Relaxed structures from a DFT study of the gas-phase reaction Si(CH3)2(N(CH3)2)2 + SiH(OSiH3)3 → SiH(CH3)2(N(CH3)2) + Si(OSiH3)3(N(CH3)2); second reactant: a molecular model of a hydride, surface modeled: silica

They can include metastable forms and fragments. Learned potentials proposed many of the starting structures.

The products' complex (6 C, 28 H, 2 N, 3 O and 5 Si atoms, singlet), relaxed in ωB97X-D3(BJ):
44
pbc="F F F"
C 0.798 2.983 1.359
H -0.069 3.318 0.76
H 1.694 3.056 0.724
H 0.926 3.691 2.198
N 0.625 1.625 1.845
C -0.551 1.437 2.671
H -1.481 1.682 2.124
H -0.617 0.395 3.009
H -0.506 2.087 3.565
Si -1.959 -0.323 -0.787
C -3.794 -0.707 -0.737
H -3.974 -1.776 -0.541
H -4.297 -0.131 0.056
H -4.277 -0.452 -1.695
C -1.736 1.501 -1.113
H -0.675 1.771 -1.2
H -2.256 1.811 -2.033
H -2.173 2.078 -0.282
N -1.131 -1.265 -1.992
C -1.386 -0.986 -3.395
H -2.314 -1.467 -3.765
H -0.55 -1.353 -4.017
H -1.47 0.097 -3.564
C -1.003 -2.689 -1.73
H -1.911 -3.259 -2.016
H -0.152 -3.112 -2.291
H -0.817 -2.863 -0.659
Si 1.777 -0.219 -1.886
H 1.027 0.608 -2.86
H 1.712 -1.652 -2.253
H 3.204 0.201 -1.935
O 1.214 0.049 -0.373
Si 1.544 0.364 1.182
H -1.38 -0.718 0.525
O 3.13 0.758 1.235
Si 4.034 1.415 2.438
H 5.46 1.119 2.158
H 3.841 2.888 2.482
H 3.656 0.839 3.755
O 1.261 -0.973 2.065
Si 1.166 -2.586 1.797
H 1.699 -2.927 0.453
H -0.249 -3.029 1.888
H 1.961 -3.287 2.836
